Relaxed structures: Im-3m Na(100) on C2/m CuAl(11-2)

6 cells of Na(100) on 2 of CuAl(11-2), with [001] along [132]; the film is strained by +2.0% and +0.4% in the plane and −1.3% along its normal. The learned potential PET-MAD placed the film on the substrate, for up to three pairs of terminations. DFT then relaxed up to 6 Å on each side of the interface, with the rest of the substrate held and the rest of the film rigid, and the same atoms of each slab alone.

The interface (Al50Cu50Na36), relaxed in r2SCAN+rVV10:
136
Lattice="0.0101 8.5358 0 -12.6045 0 0 0 0 36" pbc="T T F"
Cu -10.741 1.138 6.515
Cu -4.439 1.138 6.515
Al -11.347 7.365 6.85
Al -5.045 7.365 6.85
Al -8.84 8.29 6.846
Al -2.538 8.29 6.846
Al -10.896 3.488 6.893
Al -4.593 3.488 6.893
Cu -9.396 5.741 6.951
Cu -3.094 5.741 6.951
Cu -8.658 2.247 7.225
Cu -2.356 2.247 7.225
Al -7.312 4.324 7.301
Al -1.01 4.324 7.301
Al -6.521 1.038 7.646
Al -0.219 1.038 7.646
Cu -7.27 6.806 7.789
Cu -0.968 6.806 7.789
Cu -11.564 5.389 8.261
Cu -5.262 5.389 8.261
Cu -9.486 4.082 8.896
Cu -3.184 4.082 8.896
Al -10.244 1.5 8.985
Al -3.941 1.5 8.985
Al -9.501 6.582 9.254
Al -3.199 6.582 9.254
Cu -8.116 0.141 9.392
Cu -1.814 0.141 9.392
Al -7.719 2.647 9.554
Al -1.416 2.647 9.554
Cu -7.295 5.143 9.763
Cu -0.993 5.143 9.763
Al -12.22 7.286 9.813
Al -5.918 7.286 9.813
Al -11.478 3.74 10.216
Al -5.176 3.74 10.216
Cu -12.274 1.224 10.3
Cu -5.972 1.224 10.3
Cu -10.212 8.35 10.847
Cu -3.909 8.35 10.847
Al -8.966 4.455 11.397
Al -2.664 4.455 11.397
Cu -8.173 6.975 11.368
Cu -1.871 6.975 11.368
Al -8.198 0.922 11.786
Al -1.896 0.922 11.786
Cu -6.839 3.048 11.909
Cu -0.537 3.048 11.909
Al -6.409 5.558 12.072
Al -0.107 5.558 12.072
Cu -12.281 8.068 12.235
Cu -5.978 8.068 12.235
Al -10.932 1.658 12.359
Al -4.63 1.658 12.359
Al -10.154 6.661 12.748
Al -3.852 6.661 12.748
Cu -10.937 4.144 12.775
Cu -4.635 4.144 12.775
Cu -8.909 2.746 13.321
Cu -2.606 2.756 13.317
Cu -6.896 1.341 13.886
Cu -0.579 1.335 13.891
Al -7.654 7.362 13.938
Al -1.351 7.388 13.926
Al -6.907 3.825 14.334
Al -0.589 3.816 14.337
Cu -11.817 5.945 14.443
Cu -5.533 5.947 14.421
Al -11.396 8.454 14.635
Al -5.107 8.475 14.606
Cu -10.993 2.43 14.74
Cu -4.703 2.441 14.749
Al -9.607 4.536 14.904
Al -3.326 4.517 14.954
Al -8.861 1.029 15.3
Al -2.558 1.143 15.309
Cu -9.626 7.033 15.348
Cu -3.345 7.032 15.259
Cu -1.274 5.713 15.828
Cu -7.579 5.68 15.872
Al -6.351 1.731 16.436
Cu -5.579 4.279 16.442
Al -0.011 1.651 16.473
Cu -11.872 4.253 16.45
Al -5.484 6.754 16.815
Al -11.824 6.733 16.903
Cu -4.243 0.374 16.973
Cu -10.524 0.31 17.068
Al -10.123 2.791 17.164
Al -3.957 2.812 17.323
Al -1.516 3.762 17.295
Cu -9.713 5.277 17.26
Cu -3.393 5.377 17.298
Al -2.034 7.56 17.293
Al -7.713 3.839 17.626
Al -8.375 7.348 17.598
Cu -8.311 1.356 17.753
Cu -2.044 1.415 17.816
Cu -6.36 8.469 18.189
Cu -0.073 8.5 18.352
Na -12.266 2.747 19.373
Na -5.533 5.441 19.433
Na -1.243 5.885 19.535
Na -6.124 2.216 19.712
Na -10.729 6.348 19.703
Na -9.956 0.825 19.914
Na -3.729 8.297 19.85
Na -2.888 3.182 20.356
Na -8.723 4.025 20.645
Na -7.42 7.797 20.87
Na -0.373 0.043 21.385
Na -12.361 4.17 22.292
Na -2.466 6.13 23.168
Na -6.074 1.765 23.256
Na -6.114 5.705 23.262
Na -10.048 6.4 23.33
Na -10.114 1.712 23.389
Na -2.238 1.843 23.583
Na -12.476 3.92 25.561
Na -8.274 3.92 25.561
Na -4.073 3.92 25.561
Na -12.471 8.188 25.561
Na -8.269 8.188 25.561
Na -4.068 8.188 25.561
Na -10.389 1.771 27.614
Na -6.188 1.771 27.614
Na -1.987 1.771 27.614
Na -10.384 6.039 27.614
Na -6.183 6.039 27.614
Na -1.982 6.039 27.614
Na -12.488 3.909 29.675
Na -8.286 3.909 29.675
Na -4.085 3.909 29.675
Na -12.482 8.177 29.675
Na -8.281 8.177 29.675
Na -4.08 8.177 29.675

The strained slab of Im-3m Na(100) alone (Na36), relaxed in r2SCAN+rVV10:
36
Lattice="0.0101 8.5358 0 -12.6045 0 0 0 0 24" pbc="T T F"
Na -10.353 1.788 6.764
Na -6.143 1.784 6.762
Na -1.943 1.788 6.768
Na -10.35 6.063 6.761
Na -6.141 6.06 6.756
Na -1.939 6.059 6.761
Na -12.447 3.927 8.926
Na -8.248 3.924 8.915
Na -4.045 3.926 8.921
Na -12.444 8.187 8.93
Na -8.24 8.187 8.921
Na -4.039 8.185 8.926
Na -10.346 1.787 11.012
Na -6.149 1.789 11.009
Na -1.946 1.788 11.013
Na -10.341 6.055 11.016
Na -6.144 6.052 11.015
Na -1.941 6.053 11.018
Na -12.444 3.92 13.037
Na -8.243 3.92 13.037
Na -4.041 3.92 13.037
Na -12.439 8.188 13.037
Na -8.238 8.188 13.037
Na -4.036 8.188 13.037
Na -10.358 1.771 15.09
Na -6.156 1.771 15.09
Na -1.955 1.771 15.09
Na -10.353 6.039 15.09
Na -6.151 6.039 15.09
Na -1.95 6.039 15.09
Na -12.456 3.909 17.151
Na -8.255 3.909 17.151
Na -4.053 3.909 17.151
Na -12.451 8.177 17.151
Na -8.249 8.177 17.151
Na -4.048 8.177 17.151

The interface (Al50Cu50Na36), relaxed in r2SCAN+rVV10:
136
Lattice="0.0101 8.5358 0 -12.6045 0 0 0 0 38.4" pbc="T T F"
Cu -6.445 2.553 7.514
Cu -0.143 2.553 7.514
Cu -10.775 1.187 7.898
Cu -4.473 1.187 7.898
Al -10.684 3.657 8.053
Al -4.382 3.657 8.053
Al -11.356 7.318 8.201
Al -5.054 7.318 8.201
Cu -9.426 5.827 8.343
Cu -3.124 5.827 8.343
Al -8.885 8.312 8.258
Al -2.582 8.312 8.258
Cu -8.611 2.217 8.608
Cu -2.309 2.217 8.608
Al -7.396 4.437 8.616
Al -1.094 4.437 8.616
Al -6.503 0.803 9.165
Al -0.201 0.803 9.165
Cu -7.279 6.84 9.193
Cu -0.977 6.84 9.193
Cu -11.571 5.375 9.678
Cu -5.268 5.375 9.678
Al -10.249 1.536 10.348
Al -3.946 1.536 10.348
Cu -9.499 4.062 10.259
Cu -3.197 4.062 10.259
Al -9.521 6.561 10.676
Al -3.219 6.561 10.676
Cu -8.156 0.136 10.823
Cu -1.854 0.136 10.823
Al -7.698 2.659 10.918
Al -1.395 2.659 10.918
Cu -7.303 5.136 11.136
Cu -1.001 5.136 11.136
Al -12.227 7.273 11.226
Al -5.925 7.273 11.226
Al -11.468 3.747 11.628
Al -5.166 3.747 11.628
Cu -12.271 1.229 11.699
Cu -5.969 1.229 11.699
Cu -10.216 8.36 12.242
Cu -3.914 8.36 12.242
Al -8.966 4.455 12.793
Al -2.664 4.455 12.793
Cu -8.183 6.973 12.766
Cu -1.881 6.973 12.766
Al -8.198 0.922 13.182
Al -1.896 0.922 13.182
Cu -6.839 3.048 13.306
Cu -0.537 3.048 13.306
Al -6.409 5.558 13.469
Al -0.107 5.558 13.469
Cu -12.281 8.068 13.632
Cu -5.978 8.068 13.632
Al -10.932 1.658 13.755
Al -4.63 1.658 13.755
Cu -10.937 4.141 14.206
Cu -4.64 4.137 14.203
Al -10.133 6.652 14.174
Al -3.836 6.654 14.175
Cu -8.906 2.763 14.712
Cu -2.611 2.753 14.719
Cu -6.879 1.331 15.277
Cu -0.591 1.335 15.272
Al -1.344 7.362 15.344
Al -7.638 7.357 15.351
Al -6.906 3.814 15.749
Al -0.618 3.82 15.739
Cu -11.837 5.941 15.819
Cu -5.524 5.941 15.844
Al -11.394 8.451 15.984
Al -5.072 8.46 15.998
Cu -11.023 2.434 16.136
Cu -4.711 2.431 16.176
Al -3.318 4.507 16.338
Al -9.625 4.501 16.381
Al -8.864 1.103 16.647
Al -2.56 1.099 16.685
Cu -9.629 7 16.706
Cu -3.313 7.03 16.727
Cu -7.577 5.691 17.323
Cu -1.282 5.679 17.305
Al -0.055 1.62 17.832
Cu -11.893 4.293 17.807
Cu -5.585 4.28 17.835
Al -6.336 1.535 17.882
Al -11.829 6.805 18.237
Cu -10.533 0.332 18.278
Al -5.543 6.86 18.253
Cu -4.196 0.346 18.372
Cu -3.467 5.364 18.624
Al -10.334 2.776 18.701
Al -7.824 3.637 18.72
Cu -9.724 5.332 18.748
Al -4 2.801 18.81
Al -1.467 3.754 18.948
Al -8.336 7.482 18.858
Al -1.925 7.481 18.884
Cu -8.458 1.347 19.108
Cu -2.06 1.396 19.133
Na -12.131 0.501 20.614
Na -6.514 5.377 20.692
Na -6.405 0.53 20.768
Na -11.875 5.024 20.764
Na -3.393 0.188 21.271
Na -3.127 5.218 21.309
Na -9.103 2.85 21.72
Na -9.355 7.227 21.829
Na -1.304 2.672 22.305
Na -5.259 2.897 23.019
Na -0.935 7.128 23.101
Na -5.336 7.001 23.526
Na -11.375 0.869 24.607
Na -11.427 4.787 24.603
Na -7.638 0.78 24.679
Na -7.728 4.877 24.686
Na -3.07 0.771 24.963
Na -2.973 4.856 24.974
Na -9.45 2.825 26.927
Na -5.248 2.825 26.927
Na -1.047 2.825 26.927
Na -9.445 7.093 26.927
Na -5.243 7.093 26.927
Na -1.042 7.093 26.927
Na -11.565 0.676 28.981
Na -7.364 0.676 28.981
Na -3.162 0.676 28.981
Na -11.56 4.944 28.981
Na -7.359 4.944 28.981
Na -3.157 4.944 28.981
Na -9.462 2.814 31.042
Na -5.26 2.814 31.042
Na -1.059 2.814 31.042
Na -9.457 7.082 31.042
Na -5.255 7.082 31.042
Na -1.054 7.082 31.042

The interface (Al50Cu50Na36), relaxed in r2SCAN+rVV10:
136
Lattice="0.0101 8.5358 0 -12.6045 0 0 0 0 36" pbc="T T F"
Al -8.875 8.333 6.576
Al -2.573 8.333 6.576
Cu -9.406 5.82 6.69
Cu -3.103 5.82 6.69
Al -11.327 7.46 6.777
Al -5.025 7.46 6.777
Al -11.074 3.224 6.984
Al -4.771 3.224 6.984
Cu -8.746 2.219 7.083
Cu -2.444 2.219 7.083
Al -7.338 4.297 7.074
Al -1.036 4.297 7.074
Al -6.562 1.057 7.384
Al -0.26 1.057 7.384
Cu -7.28 6.798 7.549
Cu -0.977 6.798 7.549
Cu -11.571 5.372 8.041
Cu -5.269 5.372 8.041
Al -10.383 1.096 8.515
Al -4.081 1.096 8.515
Cu -9.459 4.152 8.624
Cu -3.157 4.152 8.624
Al -9.514 6.616 9.016
Al -3.212 6.616 9.016
Cu -8.121 0.145 9.158
Cu -1.819 0.145 9.158
Al -7.785 2.637 9.361
Al -1.483 2.637 9.361
Cu -7.291 5.143 9.546
Cu -0.989 5.143 9.546
Al -12.232 7.294 9.582
Al -5.93 7.294 9.582
Al -11.455 3.696 9.969
Al -5.153 3.696 9.969
Cu -12.284 1.233 10.067
Cu -5.982 1.233 10.067
Cu -10.216 8.354 10.648
Cu -3.913 8.354 10.648
Cu -8.178 6.976 11.136
Cu -1.876 6.976 11.136
Al -8.979 4.461 11.179
Al -2.677 4.461 11.179
Al -8.198 0.922 11.553
Al -1.896 0.922 11.553
Cu -6.839 3.048 11.677
Cu -0.537 3.048 11.677
Al -6.409 5.558 11.84
Al -0.107 5.558 11.84
Cu -12.281 8.068 12.003
Cu -5.978 8.068 12.003
Al -10.932 1.658 12.126
Al -4.63 1.658 12.126
Cu -10.937 4.144 12.543
Cu -4.635 4.144 12.543
Al -10.154 6.661 12.515
Al -3.852 6.661 12.515
Cu -8.919 2.749 13.098
Cu -2.61 2.748 13.101
Cu -6.878 1.343 13.637
Cu -0.589 1.336 13.653
Al -7.661 7.385 13.696
Al -1.36 7.383 13.704
Al -6.916 3.821 14.095
Al -0.607 3.808 14.111
Cu -11.84 5.948 14.185
Cu -5.539 5.955 14.185
Al -11.398 8.463 14.365
Al -5.094 8.462 14.374
Cu -11.009 2.425 14.529
Cu -4.69 2.436 14.495
Al -9.642 4.523 14.719
Al -3.326 4.532 14.721
Al -8.857 1.079 15.025
Al -2.545 1.08 15.073
Cu -9.625 7.05 15.106
Cu -3.328 7.036 15.111
Cu -7.605 5.702 15.632
Cu -1.301 5.69 15.637
Cu -5.586 4.265 16.148
Al -6.304 1.694 16.209
Cu -11.893 4.262 16.184
Al -0.041 1.639 16.254
Al -11.865 6.782 16.542
Al -5.565 6.756 16.577
Cu -10.524 0.394 16.726
Cu -4.215 0.361 16.738
Al -3.91 2.811 16.992
Al -10.253 2.817 17.109
Al -7.794 3.732 17.139
Cu -9.761 5.34 17.057
Cu -3.446 5.316 17.119
Al -1.474 3.736 17.183
Cu -8.31 1.345 17.424
Al -8.325 7.378 17.398
Al -2.052 7.385 17.355
Cu -2.05 1.33 17.579
Cu -0.001 8.434 18.145
Cu -6.307 8.526 18.055
Cu -10.479 7.262 18.535
Cu -4.219 7.215 18.579
Na -5.816 4.982 19.038
Na -12.441 5.433 19.113
Na -0.131 2.204 19.627
Na -4.403 1.404 19.66
Na -9.511 1.118 19.81
Na -9.162 4.987 19.778
Na -2.855 4.511 20.013
Na -2.027 7.896 20.473
Na -6.84 7.676 20.742
Na -6.983 2.96 21.478
Na -11.255 7.537 21.452
Na -11.022 3.531 22.172
Na -4.734 5.617 23.008
Na -4.599 1.148 23.319
Na -0.84 1.306 23.337
Na -0.973 5.517 23.276
Na -8.675 5.676 23.406
Na -8.946 1.053 23.552
Na -11.084 3.378 25.527
Na -6.883 3.378 25.527
Na -2.681 3.378 25.527
Na -11.079 7.646 25.527
Na -6.878 7.646 25.527
Na -2.676 7.646 25.527
Na -8.998 1.229 27.581
Na -4.797 1.229 27.581
Na -0.595 1.229 27.581
Na -8.993 5.497 27.581
Na -4.792 5.497 27.581
Na -0.59 5.497 27.581
Na -11.096 3.367 29.642
Na -6.895 3.367 29.642
Na -2.693 3.367 29.642
Na -11.091 7.635 29.642
Na -6.89 7.635 29.642
Na -2.688 7.635 29.642
